Relaxed surfaces of UTh2Y2O10 (R-3m)

Miller indices refer to the conventional cell with roughly a = 3.9 Å, c = 46.5 Å. A slab's termination, or an adsorbate's site, needn't be the most stable one. Unless it was free, the lattice is the bulk crystal's, which may come from another functional.

A (0001) slab (10 O, 2 Th, 1 U and 2 Y atoms), relaxed in r2SCAN:
15
Lattice="3.8918 0 0 -1.9459 3.3704 0 0 0 29.494" pbc="T T F"
O 0 0 7.869
Th 1.946 1.123 8.667
O 0 2.247 9.482
O 1.946 1.123 11.104
Y 0 2.247 11.683
O 0 0 12.798
O 0 2.247 14.194
U 0 0 14.747
O 1.946 1.123 15.3
O 0 0 16.696
Y 1.946 1.123 17.811
O 0 2.247 18.39
O 1.946 1.123 20.012
Th 0 2.247 20.827
O 0 0 21.625

A (01-15) slab (40 O, 8 Th, 4 U and 8 Y atoms), relaxed in r2SCAN:
60
Lattice="3.8918 0 0 1.9459 16.4873 0 0 0 26.8806" pbc="T T F"
O 1.946 3.128 7.855
O 3.892 12.654 7.87
O 3.892 6.564 7.969
O 1.946 10.111 7.958
O 1.946 16.104 7.996
Th 3.892 1.94 8.62
Th 1.946 5.377 8.681
U 1.946 11.872 8.72
Y 3.892 15.208 8.71
Y 3.892 8.566 8.902
O 1.946 0.847 9.447
O 1.946 13.672 9.401
O 3.892 4.245 9.473
O 1.946 7.743 9.63
O 3.892 10.892 9.645
O 3.892 1.96 10.992
O 1.946 5.382 11.04
O 1.946 11.625 11.037
O 3.892 14.96 10.971
O 3.892 8.851 11.251
Th 1.946 0.787 11.803
Y 1.946 14.033 11.837
Th 3.892 4.231 11.867
Y 1.946 7.457 11.922
U 3.892 10.742 11.875
O 3.892 12.609 12.514
O 1.946 3.077 12.646
O 1.946 16.143 12.596
O 3.892 6.513 12.745
O 1.946 9.811 12.746
O 3.892 10.532 14.134
O 1.946 13.83 14.136
O 1.946 0.779 14.234
O 3.892 4.2 14.284
O 1.946 7.734 14.367
Y 3.892 6.31 15.043
U 1.946 9.601 15.006
Y 3.892 12.886 14.959
Th 1.946 16.112 15.014
Th 1.946 3.069 15.077
O 1.946 11.492 15.629
O 3.892 8.718 15.844
O 3.892 14.961 15.84
O 3.892 1.896 15.889
O 1.946 5.383 15.91
O 1.946 9.452 17.236
O 3.892 12.6 17.25
O 1.946 3.008 17.433
O 1.946 16.098 17.408
O 3.892 6.671 17.48
Y 1.946 11.777 17.979
Y 1.946 5.135 18.171
U 3.892 8.471 18.16
Th 3.892 14.966 18.2
Th 3.892 1.916 18.261
O 3.892 4.24 18.885
O 3.892 10.232 18.922
O 1.946 13.779 18.911
O 1.946 0.728 19.026
O 1.946 7.69 19.01

A (0 1 -1 11) slab (40 O, 8 Th, 4 U and 8 Y atoms), relaxed in r2SCAN:
60
Lattice="3.8918 0 0 1.9459 19.8243 0 0 0 27.7901" pbc="T T F"
O 1.946 7.143 7.962
Y 3.892 6.365 8.462
O 1.946 19.776 8.541
O 3.892 10.637 8.971
Th 1.946 9.388 9.399
O 1.946 2.197 9.48
O 3.892 8.021 9.776
U 3.892 0.996 9.987
O 3.892 5.137 10.239
O 1.946 13.845 10.176
Th 3.892 12.592 10.515
O 3.892 19.721 10.616
O 1.946 11.163 10.87
Y 1.946 3.862 11.031
O 3.892 2.502 11.312
O 3.892 17.038 11.35
O 1.946 8.505 11.587
Y 1.946 15.516 11.727
Th 3.892 7.121 12.004
O 3.892 14.371 12.089
O 1.946 19.764 12.124
O 1.946 5.79 12.325
U 3.892 18.625 12.512
O 3.892 11.709 12.711
O 1.946 17.465 13.102
O 1.946 3.104 13.152
Th 1.946 10.413 13.158
O 3.892 9.003 13.527
Y 3.892 1.85 13.601
O 1.946 0.381 13.816
O 1.946 14.97 13.974
Y 3.892 13.501 14.19
O 3.892 6.347 14.263
Th 1.946 4.938 14.632
O 1.946 12.247 14.638
O 3.892 17.71 14.688
O 3.892 3.642 15.079
U 1.946 16.55 15.278
O 1.946 9.561 15.465
O 3.892 0.979 15.701
O 3.892 15.411 15.666
Th 3.892 8.229 15.786
Y 3.892 19.659 16.063
O 1.946 6.846 16.203
O 1.946 18.137 16.44
O 3.892 12.848 16.478
Y 1.946 11.488 16.76
O 1.946 4.188 16.92
O 1.946 15.454 17.174
Th 3.892 2.758 17.276
O 1.946 1.505 17.614
O 3.892 10.214 17.551
U 3.892 14.354 17.803
O 3.892 7.33 18.014
O 1.946 13.154 18.31
Th 1.946 5.962 18.392
O 3.892 4.713 18.819
O 3.892 15.399 19.249
Y 3.892 8.985 19.328
O 1.946 8.207 19.828
